Relaxed structures from a DFT study of gaseous ZnPh; name: phenylzinc

They can include metastable forms and fragments. An ion may have rearranged or come apart. Learned potentials proposed many of the starting structures.

The neutral form of ZnPh (6 C, 5 H and 1 Zn atoms, doublet), relaxed in ωB97X-D3(BJ):
12
pbc="F F F"
Zn -0.389 -1.55 2.93
C 0.052 0.759 1.113
C 0.213 1.408 -0.107
C 0.171 0.682 -1.29
C -0.034 -0.691 -1.25
C -0.195 -1.334 -0.027
C -0.156 -0.621 1.174
H 0.089 1.35 2.025
H 0.372 2.482 -0.133
H 0.299 1.186 -2.243
H -0.068 -1.263 -2.172
H -0.353 -2.409 -0.022

The cation of ZnPh (6 C, 5 H and 1 Zn atoms, charge +1, singlet), relaxed in ωB97X-D3(BJ):
12
pbc="F F F"
Zn -0.372 -1.494 2.836
C 0.051 0.778 1.135
C 0.211 1.408 -0.095
C 0.166 0.67 -1.271
C -0.036 -0.705 -1.24
C -0.197 -1.363 -0.025
C -0.149 -0.596 1.131
H 0.087 1.361 2.047
H 0.37 2.479 -0.124
H 0.292 1.171 -2.224
H -0.069 -1.276 -2.16
H -0.355 -2.434 -0.01

The anion of ZnPh (6 C, 5 H and 1 Zn atoms, charge -1, singlet), relaxed in ωB97X-D3(BJ):
12
pbc="F F F"
Zn -0.411 -1.643 3.116
C 0.051 0.757 1.089
C 0.215 1.416 -0.129
C 0.173 0.695 -1.319
C -0.032 -0.681 -1.266
C -0.189 -1.313 -0.033
C -0.157 -0.626 1.189
H 0.089 1.357 2.001
H 0.374 2.492 -0.155
H 0.299 1.198 -2.274
H -0.067 -1.258 -2.188
H -0.344 -2.394 -0.031
